Relaxed point defects in RuO4 (P-43n)

Each is one defect in a periodic cell, named by the atoms that it adds and removes. Nearby atoms may have rearranged, and its site needn't be the most stable one. Unless it was free, the lattice is the bulk crystal's, which may come from another functional.

One interstitial H atom (HO64Ru16, atomic moments summing to 0.9 μB), loosely relaxed in r2SCAN+rVV10:
81
Lattice="8.3081 8.3081 0 8.3081 0 -8.3081 0 8.3081 -8.3081" pbc="T T T"
H 10.678 10.463 -15.92
O 9.379 9.291 -15.74
O 11.18 11.311 -15.74
O 13.485 13.346 -15.634
O 15.695 15.682 -15.634
O 13.467 15.625 -13.575
O 11.53 9.212 -13.549
O 11.506 13.399 -13.453
O 9.293 7.2 -13.434
O 7.337 9.411 -13.437
O 9.284 11.346 -13.442
O 13.442 11.442 -13.432
O 15.658 13.564 -13.446
Ru 8.313 6.23 -12.465
Ru 8.31 10.382 -12.464
Ru 12.47 12.427 -12.472
O 9.285 5.27 -11.482
O 7.329 7.196 -11.498
O 9.289 9.416 -11.491
O 15.653 11.346 -11.468
O 7.338 11.35 -11.488
O 11.489 11.466 -11.496
O 13.443 13.401 -11.501
O 9.288 13.547 -11.47
O 11.506 7.333 -11.351
O 11.52 15.592 -11.37
O 5.147 9.244 -11.338
O 13.473 9.261 -11.333
Ru 4.17 8.259 -10.386
Ru 12.483 8.294 -10.372
O 11.432 5.168 -9.37
O 5.14 7.286 -9.414
O 13.447 7.312 -9.401
O 3.175 9.22 -9.421
O 11.511 9.277 -9.41
O 9.34 3.362 -9.317
O 7.18 5.127 -9.281
O 9.285 7.334 -9.297
O 7.339 9.275 -9.286
O 15.67 9.258 -9.318
O 5.286 11.4 -9.273
O 9.407 11.488 -9.281
O 13.587 11.454 -9.262
O 11.361 13.419 -9.267
O 9.275 15.592 -9.319
O 7.146 13.424 -9.245
Ru 10.347 4.372 -8.356
Ru 6.243 4.135 -8.297
Ru 8.316 8.303 -8.316
Ru 6.2 12.412 -8.288
Ru 10.387 12.444 -8.299
Ru 8.348 16.607 -8.35
O 7.235 3.174 -7.332
O 5.271 5.096 -7.31
O 9.402 5.255 -7.279
O 7.345 7.328 -7.345
O 9.288 9.274 -7.342
O 7.193 11.478 -7.298
O 11.349 11.452 -7.337
O 9.429 13.417 -7.313
O 3.239 7.273 -7.178
O 11.517 7.329 -7.2
O 5.165 9.236 -7.172
O 13.462 9.279 -7.189
Ru 4.211 8.243 -6.202
Ru 12.489 8.298 -6.226
O 11.512 9.264 -5.252
O 5.194 7.277 -5.238
O 5.131 3.154 -5.125
O 3.192 5.109 -5.119
O 7.363 5.259 -5.136
O 9.31 7.198 -5.09
O 7.355 9.404 -5.1
O 9.296 11.346 -5.108
Ru 4.165 4.132 -4.15
Ru 8.325 6.217 -4.14
Ru 8.325 10.379 -4.128
O 3.194 3.163 -3.174
O 5.148 5.099 -3.183
O 7.338 7.175 -3.167
O 9.302 9.416 -3.149

One interstitial H atom (HO128Ru32, charge +1), loosely relaxed in r2SCAN+rVV10:
161
Lattice="8.3081 -8.3081 -8.3081 8.3081 8.3081 -8.3081 8.3081 -8.3081 8.3081" pbc="T T T"
O 15.654 -3.052 -13.443
O 17.575 -1.077 -13.407
O 15.525 1.039 -13.307
Ru 16.614 -2.092 -12.453
O 19.797 -5.099 -11.507
O 13.432 -3.176 -11.491
O 17.599 -3.055 -11.491
O 15.627 -1.149 -11.466
O 11.489 3.191 -11.482
O 11.489 -0.947 -11.35
O 13.455 0.994 -11.337
Ru 12.466 0.018 -10.377
O 13.429 -0.966 -9.41
O 11.497 0.996 -9.41
O 15.627 -7.324 -9.274
O 9.425 -5.103 -9.303
O 13.569 -5.122 -9.275
O 17.723 -5.117 -9.292
O 11.363 -3.157 -9.288
O 15.512 -3.173 -9.291
O 19.659 -3.168 -9.278
O 17.579 -0.969 -9.261
O 9.42 3.198 -9.285
O 11.355 5.15 -9.264
Ru 16.593 -8.296 -8.296
Ru 18.692 -4.152 -8.31
Ru 10.389 -4.131 -8.326
Ru 14.543 -4.14 -8.313
Ru 16.607 0.004 -8.287
Ru 10.386 4.162 -8.302
O 9.417 -3.165 -7.35
O 15.603 -9.248 -7.315
O 9.259 -7.36 -7.349
O 17.57 -7.327 -7.328
O 11.346 -5.116 -7.338
O 15.501 -5.113 -7.326
O 19.659 -5.132 -7.34
O 13.573 -3.161 -7.344
O 17.724 -3.184 -7.328
O 15.63 -0.962 -7.319
O 9.278 0.979 -7.338
O 11.356 3.182 -7.336
O 9.423 5.136 -7.318
O 19.788 -9.286 -7.196
O 11.462 -9.185 -7.193
O 13.405 -7.271 -7.23
O 21.736 -7.327 -7.19
O 11.498 -0.969 -7.197
O 13.431 0.998 -7.195
Ru 20.757 -8.308 -6.23
Ru 12.407 -8.182 -6.246
Ru 12.464 0.014 -6.228
H 10.391 -6.292 -5.379
O 21.739 -9.276 -5.259
O 19.783 -7.336 -5.26
O 11.404 -7.133 -5.3
O 13.445 -0.951 -5.258
O 11.481 0.981 -5.262
O 13.349 -9.121 -5.235
O 9.489 -5.638 -5.218
O 7.365 -3.052 -5.171
O 19.795 -11.485 -5.126
O 15.631 -11.329 -5.136
O 17.586 -9.401 -5.119
O 15.619 -7.189 -5.11
O 17.576 -5.259 -5.135
O 5.131 -5.126 -5.116
O 13.468 -5.066 -5.106
O 11.517 -3.136 -5.101
O 15.646 -3.038 -5.137
O 9.306 -1.107 -5.147
O 17.597 -1.104 -5.119
O 7.325 1.106 -5.121
O 9.273 3.045 -5.134
Ru 12.471 -12.442 -4.167
Ru 16.606 -10.37 -4.152
Ru 8.328 -2.08 -4.185
Ru 16.614 -2.073 -4.155
Ru 8.305 2.074 -4.154
Ru 8.29 -6.34 -4.121
Ru 16.613 -6.223 -4.148
Ru 12.493 -4.102 -4.127
O 7.454 -5.155 -3.301
O 19.794 -13.431 -3.181
O 13.436 -11.464 -3.191
O 17.572 -11.34 -3.172
O 15.623 -9.402 -3.185
O 17.594 -7.191 -3.183
O 15.65 -5.253 -3.164
O 11.5 -5.103 -3.192
O 5.131 -3.179 -3.182
O 9.303 -3.073 -3.229
O 17.582 -3.038 -3.172
O 7.35 -1.13 -3.202
O 15.633 -1.104 -3.186
O 9.286 1.108 -3.185
O 7.339 3.046 -3.173
O 11.463 -9.225 -3.058
O 13.45 -3.142 -3.135
O 9.116 -7.309 -3.045
O 13.436 -7.311 -3.026
O 3.168 -0.96 -3.038
O 11.466 -0.958 -3.041
O 5.131 0.975 -3.039
O 13.431 0.979 -3.039
Ru 12.452 -8.285 -2.065
Ru 4.139 0.019 -2.076
Ru 12.448 0.01 -2.074
O 13.409 -9.28 -1.108
O 11.476 -7.307 -1.102
O 13.416 -0.971 -1.104
O 5.095 -0.948 -1.079
O 3.164 1.009 -1.12
O 11.483 0.992 -1.105
O 15.51 -11.505 -0.958
O 17.588 -9.271 -0.978
O 7.334 -7.325 -0.962
O 15.64 -7.328 -0.974
O 5.273 -5.119 -0.968
O 9.42 -5.118 -0.994
O 13.566 -5.136 -0.965
O 7.197 -3.171 -0.974
O 11.349 -3.164 -0.966
O 15.504 -3.186 -0.978
O 9.25 -0.975 -0.952
O 17.57 -0.989 -0.992
O 15.625 0.956 -0.993
O 13.576 -13.448 -0.948
Ru 14.539 -12.468 0.023
Ru 16.614 -8.302 -0.003
Ru 10.384 -4.15 -0.002
Ru 14.536 -4.156 0.001
Ru 6.232 -4.14 0.011
Ru 16.592 -0.02 -0.023
O 15.504 -13.435 1.018
O 13.57 -11.483 0.981
O 15.641 -9.275 0.969
O 9.275 -7.33 0.986
O 7.205 -5.11 0.982
O 11.348 -5.13 0.967
O 15.504 -5.12 0.985
O 5.267 -3.161 0.985
O 9.411 -3.186 0.976
O 13.571 -3.171 0.969
O 15.623 -0.993 0.951
O 11.491 -9.288 1.112
O 13.425 -7.326 1.111
Ru 12.46 -8.309 2.081
O 11.48 -7.34 3.048
O 13.443 -9.273 3.05
O 11.489 -11.487 3.182
O 7.321 -7.189 3.189
O 9.27 -5.253 3.175
O 5.139 -5.111 3.181
O 13.432 -5.124 3.181
O 3.206 -3.154 3.154
Ru 12.457 -12.456 4.157
Ru 8.304 -6.224 4.156
Ru 12.46 -4.152 4.153
O 9.286 -7.192 5.124
O 7.338 -5.256 5.14

One interstitial H atom (HO64Ru16, charge +1), loosely relaxed in HSE06:
81
Lattice="8.3081 8.3081 0 8.3081 0 -8.3081 0 8.3081 -8.3081" pbc="T T T"
O 9.227 9.248 -15.676
O 11.333 11.51 -15.655
O 13.588 13.449 -15.683
O 15.628 15.627 -15.703
H 10.37 10.303 -13.682
O 11.391 9.462 -13.617
O 13.434 15.667 -13.575
O 9.499 10.965 -13.514
O 9.257 7.224 -13.4
O 13.462 11.564 -13.401
O 11.538 13.47 -13.398
O 15.68 13.572 -13.435
O 7.242 9.373 -13.3
Ru 8.315 6.217 -12.456
Ru 8.302 10.277 -12.428
Ru 12.495 12.511 -12.432
O 7.485 11.455 -11.626
O 9.295 5.27 -11.506
O 7.333 7.143 -11.481
O 15.683 11.352 -11.476
O 11.515 11.523 -11.51
O 9.298 13.566 -11.545
O 11.469 7.416 -11.364
O 9.112 9.321 -11.366
O 13.436 13.457 -11.443
O 5.148 9.296 -11.322
O 13.429 9.297 -11.323
O 11.509 15.693 -11.347
Ru 4.154 8.345 -10.382
Ru 12.449 8.339 -10.38
O 13.389 7.347 -9.436
O 5.086 7.379 -9.397
O 3.181 9.317 -9.444
O 11.492 9.306 -9.422
O 9.43 3.224 -9.284
O 11.348 5.142 -9.269
O 15.634 9.244 -9.311
O 7.343 9.296 -9.252
O 5.288 11.496 -9.279
O 9.435 11.518 -9.295
O 7.199 13.418 -9.304
O 9.26 15.641 -9.299
O 7.199 5.099 -9.24
O 9.242 7.354 -9.22
O 13.587 11.494 -9.217
O 11.35 13.447 -9.244
Ru 6.237 4.156 -8.265
Ru 10.386 4.179 -8.316
Ru 8.282 8.327 -8.271
Ru 6.238 12.476 -8.324
Ru 10.387 12.465 -8.307
O 11.337 11.489 -7.355
O 7.187 3.199 -7.283
O 5.283 5.143 -7.323
O 9.428 5.131 -7.346
O 7.295 7.389 -7.313
O 9.247 9.284 -7.315
O 7.188 11.524 -7.344
O 9.43 13.418 -7.334
O 11.513 7.345 -7.192
O 3.163 7.438 -7.175
O 5.069 9.342 -7.203
O 13.43 9.282 -7.175
Ru 12.462 8.312 -6.227
Ru 4.088 8.432 -6.237
O 11.493 9.271 -5.276
O 7.383 5.273 -5.163
O 5.025 7.505 -5.242
O 5.125 3.197 -5.101
O 3.224 5.15 -5.148
O 9.302 7.196 -5.139
O 7.311 9.444 -5.099
O 9.258 11.342 -5.132
Ru 4.16 4.184 -4.167
Ru 8.339 6.231 -4.19
Ru 8.307 10.389 -4.155
O 3.181 3.246 -3.205
O 5.128 5.143 -3.211
O 7.365 7.176 -3.227
O 9.281 9.422 -3.213
Ru 8.281 8.284 -0.041

One interstitial H atom (HO64Ru16, atomic moments summing to 0.9 μB), loosely relaxed in HSE06:
81
Lattice="8.3081 8.3081 0 8.3081 0 -8.3081 0 8.3081 -8.3081" pbc="T T T"
H 10.704 10.506 -15.884
O 9.363 9.272 -15.735
O 11.194 11.341 -15.716
O 13.512 13.346 -15.646
O 15.71 15.69 -15.642
O 11.536 9.196 -13.569
O 13.454 15.638 -13.589
O 9.28 7.187 -13.421
O 7.347 9.422 -13.425
O 9.269 11.335 -13.43
O 13.427 11.456 -13.426
O 11.517 13.391 -13.443
O 15.669 13.575 -13.438
Ru 8.311 6.227 -12.467
Ru 8.309 10.381 -12.464
Ru 12.467 12.427 -12.476
O 9.268 5.277 -11.496
O 7.335 7.182 -11.515
O 9.277 9.425 -11.505
O 7.351 11.336 -11.496
O 15.664 11.332 -11.486
O 11.497 11.477 -11.513
O 13.429 13.388 -11.517
O 9.273 13.562 -11.479
O 11.523 15.615 -11.355
O 11.517 7.344 -11.338
O 5.136 9.234 -11.327
O 13.459 9.25 -11.325
Ru 4.169 8.264 -10.385
Ru 12.483 8.295 -10.374
O 11.44 5.136 -9.36
O 5.125 7.297 -9.428
O 13.435 7.326 -9.413
O 3.195 9.215 -9.426
O 11.523 9.265 -9.423
O 9.366 3.35 -9.298
O 7.161 5.113 -9.273
O 9.273 7.35 -9.287
O 15.688 9.25 -9.295
O 7.35 9.265 -9.273
O 5.301 11.414 -9.259
O 9.419 11.502 -9.274
O 11.347 13.41 -9.258
O 9.265 15.611 -9.299
O 13.592 11.464 -9.249
O 7.142 13.409 -9.238
Ru 10.351 4.378 -8.35
Ru 6.237 4.134 -8.298
Ru 0.042 8.301 -8.339
Ru 8.315 8.304 -8.317
Ru 6.204 12.414 -8.288
Ru 10.385 12.445 -8.303
O 7.358 7.34 -7.358
O 9.276 9.263 -7.355
O 11.334 11.463 -7.354
O 7.213 3.185 -7.343
O 5.277 5.084 -7.326
O 9.401 5.23 -7.282
O 7.182 11.49 -7.309
O 9.438 13.405 -7.329
O 3.255 7.277 -7.17
O 11.529 7.337 -7.191
O 5.153 9.222 -7.165
O 13.444 9.27 -7.179
Ru 4.21 8.242 -6.208
Ru 12.487 8.297 -6.228
O 5.182 7.292 -5.25
O 11.518 9.246 -5.265
O 5.118 3.164 -5.119
O 3.202 5.094 -5.107
O 7.373 5.27 -5.12
O 9.297 7.186 -5.077
O 7.363 9.412 -5.09
O 9.28 11.331 -5.106
Ru 4.165 4.127 -4.152
Ru 8.323 6.218 -4.139
Ru 8.324 10.377 -4.135
O 3.208 3.165 -3.192
O 5.138 5.08 -3.197
O 7.346 7.165 -3.18
O 9.292 9.427 -3.169

One interstitial H atom (HO64Ru16, charge -1), loosely relaxed in HSE06:
81
Lattice="8.3081 8.3081 0 8.3081 0 -8.3081 0 8.3081 -8.3081" pbc="T T T"
H 10.656 10.494 -15.96
O 9.367 9.285 -15.756
O 11.162 11.324 -15.762
O 13.493 13.337 -15.639
O 15.694 15.69 -15.645
O 11.536 9.202 -13.565
O 13.456 15.635 -13.586
O 9.288 7.186 -13.422
O 7.349 9.421 -13.423
O 9.272 11.334 -13.43
O 13.432 11.448 -13.422
O 11.522 13.388 -13.439
O 15.676 13.567 -13.435
Ru 8.315 6.228 -12.464
Ru 8.313 10.381 -12.462
Ru 12.472 12.422 -12.473
O 9.272 5.279 -11.488
O 7.342 7.186 -11.506
O 9.281 9.425 -11.501
O 7.355 11.34 -11.495
O 15.671 11.337 -11.465
O 11.5 11.474 -11.508
O 13.435 13.383 -11.514
O 9.273 13.555 -11.478
O 11.534 15.6 -11.365
O 11.517 7.35 -11.346
O 5.142 9.228 -11.331
O 13.464 9.246 -11.325
Ru 4.174 8.253 -10.392
Ru 12.483 8.294 -10.375
O 11.431 5.155 -9.389
O 5.129 7.29 -9.429
O 13.431 7.319 -9.417
O 3.195 9.202 -9.44
O 11.526 9.266 -9.421
O 9.339 3.36 -9.298
O 7.18 5.106 -9.274
O 9.274 7.347 -9.283
O 7.35 9.263 -9.276
O 15.671 9.251 -9.305
O 5.297 11.407 -9.256
O 9.417 11.5 -9.268
O 13.597 11.461 -9.251
O 11.35 13.407 -9.252
O 9.276 15.598 -9.307
O 7.129 13.413 -9.234
Ru 10.349 4.404 -8.35
Ru 8.347 16.606 -8.352
Ru 6.249 4.131 -8.296
Ru 8.314 8.303 -8.314
Ru 6.194 12.414 -8.283
Ru 10.387 12.443 -8.297
O 7.351 7.341 -7.356
O 9.277 9.264 -7.351
O 7.229 3.193 -7.331
O 5.281 5.082 -7.319
O 9.389 5.244 -7.269
O 7.18 11.493 -7.304
O 11.337 11.46 -7.348
O 9.441 13.4 -7.318
O 3.251 7.285 -7.172
O 11.531 7.339 -7.19
O 5.148 9.232 -7.166
O 13.448 9.27 -7.176
Ru 4.205 8.25 -6.21
Ru 12.49 8.297 -6.226
O 5.179 7.297 -5.256
O 11.521 9.249 -5.263
O 5.12 3.162 -5.115
O 3.203 5.099 -5.109
O 7.376 5.273 -5.124
O 9.299 7.194 -5.075
O 7.369 9.417 -5.08
O 9.287 11.336 -5.091
Ru 4.166 4.132 -4.15
Ru 8.327 6.219 -4.139
Ru 8.331 10.381 -4.115
O 3.21 3.174 -3.185
O 5.143 5.086 -3.197
O 7.347 7.163 -3.179
O 9.293 9.422 -3.149

One interstitial B atom (BO64Ru16, charge +3), loosely relaxed in r2SCAN+rVV10:
81
Lattice="8.3081 8.3081 0 8.3081 0 -8.3081 0 8.3081 -8.3081" pbc="T T T"
Ru 8.335 8.335 -16.596
O 15.671 15.667 -15.664
O 9.356 9.367 -15.56
O 13.576 13.423 -15.603
O 10.902 11.219 -15.52
B 10.207 10.209 -14.71
O 11.218 9.402 -14.016
O 9.401 10.908 -13.701
O 13.422 15.633 -13.553
O 9.258 7.267 -13.455
O 13.377 11.429 -13.48
O 11.449 13.38 -13.495
O 15.693 13.557 -13.449
O 7.14 9.333 -13.175
Ru 8.334 6.233 -12.475
Ru 12.425 12.423 -12.502
Ru 8.285 10.281 -12.429
O 7.539 11.522 -11.617
O 9.348 5.3 -11.511
O 7.337 7.162 -11.487
O 11.429 11.447 -11.55
O 15.63 11.372 -11.512
O 13.395 13.39 -11.532
O 9.325 13.568 -11.5
O 9.144 9.346 -11.354
O 13.422 9.324 -11.351
O 11.48 15.696 -11.365
O 11.474 7.385 -11.334
O 5.109 9.35 -11.305
Ru 4.145 8.332 -10.376
Ru 12.459 8.355 -10.363
O 9.335 3.448 -9.476
O 5.132 7.328 -9.453
O 13.443 7.386 -9.398
O 11.485 9.335 -9.405
O 7.158 5.129 -9.286
O 3.166 9.253 -9.339
O 7.371 9.297 -9.292
O 15.675 9.276 -9.26
O 9.401 11.499 -9.277
O 11.373 13.413 -9.3
O 9.281 15.678 -9.258
O 9.299 7.325 -9.248
O 5.285 11.475 -9.237
O 13.563 11.468 -9.232
O 7.223 13.442 -9.23
O 11.529 4.997 -9.063
Ru 6.236 4.138 -8.285
Ru 10.281 4.187 -8.324
Ru 8.323 8.321 -8.296
Ru 6.255 12.458 -8.264
Ru 10.39 12.464 -8.312
O 9.35 5.262 -7.462
O 7.276 3.163 -7.362
O 5.3 5.099 -7.271
O 3.441 7.129 -7.272
O 7.327 7.369 -7.322
O 5.259 9.135 -7.262
O 9.291 9.29 -7.326
O 7.21 11.481 -7.285
O 11.343 11.489 -7.33
O 9.45 13.486 -7.349
O 11.502 7.335 -7.212
O 13.48 9.271 -7.171
Ru 4.181 8.281 -6.327
Ru 12.465 8.306 -6.227
O 11.488 9.287 -5.274
O 5.162 3.175 -5.056
O 3.254 5.165 -5.128
O 7.382 5.282 -5.14
O 9.335 7.207 -5.128
O 4.992 7.54 -5.082
O 7.342 9.4 -5.118
O 9.292 11.34 -5.128
Ru 8.355 6.249 -4.154
Ru 8.308 10.388 -4.154
Ru 4.186 4.184 -4.123
O 5.163 5.156 -3.152
O 7.39 7.217 -3.168
O 3.178 3.256 -3.14
O 9.27 9.448 -3.131

One interstitial B atom (BO64Ru16, charge +1), loosely relaxed in r2SCAN+rVV10:
81
Lattice="8.3081 8.3081 0 8.3081 0 -8.3081 0 8.3081 -8.3081" pbc="T T T"
O 9.526 9.189 -15.901
O 11.359 11.459 -15.663
O 13.57 13.434 -15.642
O 15.571 15.637 -15.493
O 11.559 9.321 -13.492
O 7.345 9.427 -13.452
O 9.299 11.359 -13.455
O 13.425 15.684 -13.542
O 9.318 7.196 -13.424
O 13.441 11.472 -13.435
O 11.508 13.431 -13.437
O 15.663 13.578 -13.439
Ru 8.32 6.239 -12.459
Ru 8.325 10.393 -12.48
Ru 12.478 12.459 -12.464
O 9.276 5.271 -11.468
O 7.332 7.218 -11.503
O 9.306 9.421 -11.515
O 15.656 11.348 -11.488
O 7.35 11.35 -11.495
O 11.502 11.495 -11.488
O 13.452 13.436 -11.495
O 9.305 13.567 -11.467
O 11.472 7.311 -11.357
O 13.431 9.237 -11.372
O 11.567 15.601 -11.424
O 5.034 9.377 -11.248
Ru 4.164 8.241 -10.389
Ru 12.45 8.282 -10.388
O 5.194 7.269 -9.501
O 13.42 7.308 -9.414
O 11.486 9.272 -9.429
O 15.564 9.284 -9.43
O 9.424 3.2 -9.301
O 7.203 5.115 -9.294
O 11.358 5.142 -9.264
O 9.279 7.335 -9.276
O 3.046 9.041 -9.253
O 7.322 9.272 -9.29
O 5.266 11.47 -9.269
O 9.418 11.504 -9.297
O 13.572 11.485 -9.282
O 7.195 13.444 -9.28
O 11.358 13.46 -9.263
O 9.527 15.736 -9.032
Ru 6.235 4.151 -8.312
Ru 10.388 4.155 -8.306
B 2.101 8.309 -8.309
Ru 8.305 8.31 -8.312
Ru 16.32 8.306 -8.311
Ru 6.234 12.463 -8.306
Ru 10.388 12.46 -8.308
O 5.266 5.144 -7.351
O 3.04 7.572 -7.358
O 11.358 11.471 -7.352
O 7.197 3.172 -7.337
O 9.423 5.115 -7.316
O 7.326 7.344 -7.334
O 9.273 9.29 -7.346
O 7.203 11.496 -7.325
O 9.43 13.42 -7.313
O 11.486 7.342 -7.185
O 13.421 9.303 -7.194
O 5.187 9.347 -7.101
Ru 12.448 8.331 -6.222
Ru 4.156 8.372 -6.218
O 5.027 7.236 -5.362
O 11.468 9.305 -5.258
O 3.184 5.122 -5.151
O 5.121 3.166 -5.118
O 7.354 5.266 -5.118
O 9.307 7.198 -5.1
O 7.33 9.397 -5.112
O 9.27 11.346 -5.148
Ru 4.15 4.156 -4.163
Ru 8.316 10.378 -4.158
Ru 8.329 6.224 -4.134
O 3.178 3.197 -3.174
O 5.129 5.138 -3.207
O 7.35 7.189 -3.159
O 9.314 9.425 -3.189

One interstitial B atom (BO64Ru16, charge -1), relaxed in r2SCAN+rVV10:
81
Lattice="8.3081 8.3081 0 8.3081 0 -8.3081 0 8.3081 -8.3081" pbc="T T T"
O 9.286 9.281 -15.651
O 11.354 11.462 -15.645
O 13.568 13.414 -15.637
O 15.653 15.64 -15.645
O 13.44 15.649 -13.598
O 11.51 13.409 -13.461
O 9.296 7.2 -13.423
O 7.349 9.424 -13.448
O 11.392 9.368 -13.44
O 9.284 11.367 -13.425
O 13.45 11.461 -13.415
O 15.654 13.571 -13.446
Ru 8.309 6.233 -12.46
Ru 8.31 10.391 -12.459
Ru 12.479 12.458 -12.462
O 9.275 5.264 -11.474
O 7.326 7.201 -11.495
O 5.225 9.364 -11.519
O 9.277 9.429 -11.471
O 7.329 11.358 -11.49
O 15.652 11.355 -11.474
O 11.507 11.511 -11.464
O 13.456 13.45 -11.511
O 9.287 13.563 -11.49
O 11.385 15.55 -11.521
O 11.483 7.346 -11.327
O 13.445 9.275 -11.322
Ru 4.153 8.3 -10.777
Ru 12.463 8.309 -10.349
O 13.434 7.319 -9.39
O 11.492 9.297 -9.388
O 9.421 3.158 -9.291
O 11.356 5.11 -9.279
O 7.198 5.151 -9.295
O 9.278 7.337 -9.279
O 4.945 7.503 -9.284
O 3.363 9.092 -9.28
O 7.331 9.279 -9.281
O 15.648 9.277 -9.285
O 5.263 11.457 -9.271
O 9.417 11.519 -9.269
O 13.57 11.506 -9.281
O 7.201 13.399 -9.272
O 11.355 13.46 -9.278
O 9.284 15.639 -9.286
Ru 10.389 4.127 -8.311
Ru 6.23 4.182 -8.315
Ru 0.01 8.305 -8.313
B 4.157 8.297 -8.326
Ru 8.299 8.308 -8.307
Ru 6.228 12.429 -8.296
Ru 10.392 12.492 -8.298
O 3.365 7.503 -7.363
O 4.95 9.091 -7.368
O 7.202 3.212 -7.337
O 9.419 5.098 -7.332
O 5.267 5.156 -7.341
O 7.334 7.331 -7.336
O 9.27 9.284 -7.332
O 7.193 11.458 -7.315
O 11.362 11.511 -7.329
O 9.429 13.466 -7.317
O 11.491 7.321 -7.23
O 13.437 9.294 -7.226
Ru 12.462 8.307 -6.267
Ru 4.157 8.303 -5.871
O 11.482 9.273 -5.292
O 5.105 3.205 -5.153
O 3.168 5.154 -5.102
O 7.332 5.246 -5.116
O 5.233 7.249 -5.121
O 9.267 7.188 -5.141
O 7.32 9.417 -5.113
O 9.272 11.352 -5.138
Ru 4.139 4.155 -4.152
Ru 8.306 6.222 -4.15
Ru 8.308 10.383 -4.151
O 3.162 3.164 -3.201
O 5.113 5.1 -3.152
O 7.341 7.186 -3.162
O 9.293 9.415 -3.187

One interstitial B atom (BO64Ru16, charge +3), loosely relaxed in HSE06:
81
Lattice="8.3081 8.3081 0 8.3081 0 -8.3081 0 8.3081 -8.3081" pbc="T T T"
Ru 8.342 8.341 -16.59
O 15.693 15.689 -15.666
O 9.349 9.36 -15.567
O 13.598 13.414 -15.613
O 10.894 11.214 -15.524
B 10.203 10.205 -14.718
O 11.211 9.397 -14.03
O 9.399 10.896 -13.708
O 13.407 15.648 -13.565
O 13.362 11.435 -13.468
O 11.462 13.365 -13.491
O 9.245 7.253 -13.439
O 15.706 13.565 -13.438
O 7.166 9.343 -13.179
Ru 8.333 6.227 -12.473
Ru 12.421 12.42 -12.506
Ru 8.303 10.271 -12.448
O 7.573 11.495 -11.641
O 11.434 11.461 -11.565
O 9.334 5.306 -11.519
O 7.343 7.141 -11.5
O 15.641 11.362 -11.522
O 13.38 13.374 -11.548
O 9.315 13.59 -11.507
O 9.16 9.354 -11.393
O 11.489 15.711 -11.357
O 11.484 7.403 -11.318
O 5.103 9.334 -11.3
O 13.416 9.315 -11.328
Ru 4.148 8.331 -10.383
Ru 12.461 8.356 -10.358
O 9.345 3.447 -9.45
O 5.12 7.335 -9.473
O 13.429 7.394 -9.405
O 3.183 9.24 -9.353
O 11.502 9.325 -9.409
O 7.137 5.118 -9.277
O 7.383 9.284 -9.283
O 9.412 11.508 -9.267
O 11.361 13.4 -9.283
O 9.287 7.336 -9.236
O 15.697 9.272 -9.24
O 5.301 11.483 -9.217
O 13.569 11.48 -9.215
O 7.216 13.427 -9.223
O 9.28 15.699 -9.235
O 11.503 4.975 -9.033
Ru 6.229 4.142 -8.283
Ru 10.273 4.172 -8.309
Ru 8.321 8.32 -8.297
Ru 6.262 12.458 -8.262
Ru 10.389 12.459 -8.311
O 7.26 3.181 -7.372
O 9.358 5.226 -7.449
O 9.462 13.468 -7.358
O 5.305 5.092 -7.282
O 3.439 7.157 -7.263
O 7.336 7.38 -7.333
O 5.223 9.155 -7.254
O 9.276 9.277 -7.34
O 7.207 11.498 -7.292
O 11.329 11.493 -7.343
O 11.513 7.345 -7.203
O 13.464 9.262 -7.159
Ru 4.166 8.299 -6.338
Ru 12.46 8.307 -6.228
O 11.493 9.272 -5.288
O 3.27 5.155 -5.118
O 7.402 5.298 -5.127
O 9.328 7.204 -5.111
O 4.97 7.575 -5.109
O 7.349 9.411 -5.104
O 9.274 11.326 -5.122
O 5.152 3.185 -5.041
Ru 8.358 6.256 -4.153
Ru 8.304 10.389 -4.155
Ru 4.187 4.184 -4.122
O 3.189 3.269 -3.151
O 5.152 5.144 -3.164
O 7.399 7.21 -3.181
O 9.258 9.461 -3.147

One interstitial B atom (BO64Ru16, charge +1), loosely relaxed in HSE06:
81
Lattice="8.3081 8.3081 0 8.3081 0 -8.3081 0 8.3081 -8.3081" pbc="T T T"
O 9.528 9.187 -15.907
O 11.349 11.473 -15.678
O 13.582 13.427 -15.653
O 15.596 15.642 -15.498
O 11.567 9.311 -13.512
O 13.415 15.698 -13.55
O 9.311 7.184 -13.408
O 7.352 9.438 -13.435
O 9.286 11.347 -13.445
O 13.429 11.483 -13.425
O 11.521 13.421 -13.424
O 15.679 13.587 -13.427
Ru 8.32 6.239 -12.459
Ru 8.324 10.392 -12.48
Ru 12.479 12.459 -12.464
O 9.262 5.284 -11.478
O 7.341 7.206 -11.517
O 9.296 9.431 -11.528
O 7.362 11.337 -11.504
O 15.672 11.337 -11.498
O 11.514 11.506 -11.502
O 13.442 13.424 -11.508
O 9.292 13.578 -11.477
O 13.422 9.222 -11.364
O 11.575 15.61 -11.403
O 11.483 7.327 -11.347
O 5.012 9.361 -11.222
Ru 4.153 8.238 -10.382
Ru 12.452 8.282 -10.387
O 5.173 7.274 -9.519
O 13.407 7.318 -9.425
O 11.5 9.261 -9.441
O 15.589 9.278 -9.428
O 9.437 3.218 -9.292
O 7.191 5.101 -9.283
O 11.347 5.136 -9.251
O 9.267 7.347 -9.264
O 3.06 9.03 -9.258
O 7.33 9.259 -9.279
O 5.278 11.483 -9.255
O 9.43 11.516 -9.288
O 13.584 11.492 -9.269
O 7.183 13.431 -9.272
O 11.35 13.449 -9.251
O 9.53 15.74 -9.026
Ru 6.234 4.147 -8.312
Ru 10.389 4.158 -8.307
B 2.094 8.309 -8.309
Ru 8.304 8.31 -8.312
Ru 16.321 8.307 -8.311
Ru 6.233 12.468 -8.305
Ru 10.389 12.46 -8.311
O 5.279 5.132 -7.363
O 3.055 7.584 -7.352
O 9.259 9.278 -7.359
O 11.346 11.479 -7.369
O 7.186 3.186 -7.344
O 9.435 5.103 -7.325
O 7.334 7.357 -7.347
O 7.19 11.512 -7.336
O 9.444 13.402 -7.321
O 11.501 7.351 -7.172
O 13.41 9.293 -7.182
O 5.166 9.341 -7.085
Ru 12.451 8.33 -6.223
Ru 4.145 8.376 -6.226
O 5.005 7.253 -5.386
O 11.479 9.288 -5.268
O 5.107 3.177 -5.105
O 3.196 5.111 -5.14
O 7.366 5.278 -5.107
O 9.299 7.186 -5.085
O 7.339 9.407 -5.097
O 9.257 11.332 -5.139
Ru 4.148 4.156 -4.163
Ru 8.316 10.377 -4.156
Ru 8.329 6.224 -4.133
O 3.189 3.208 -3.184
O 5.116 5.127 -3.221
O 7.358 7.177 -3.176
O 9.307 9.436 -3.204
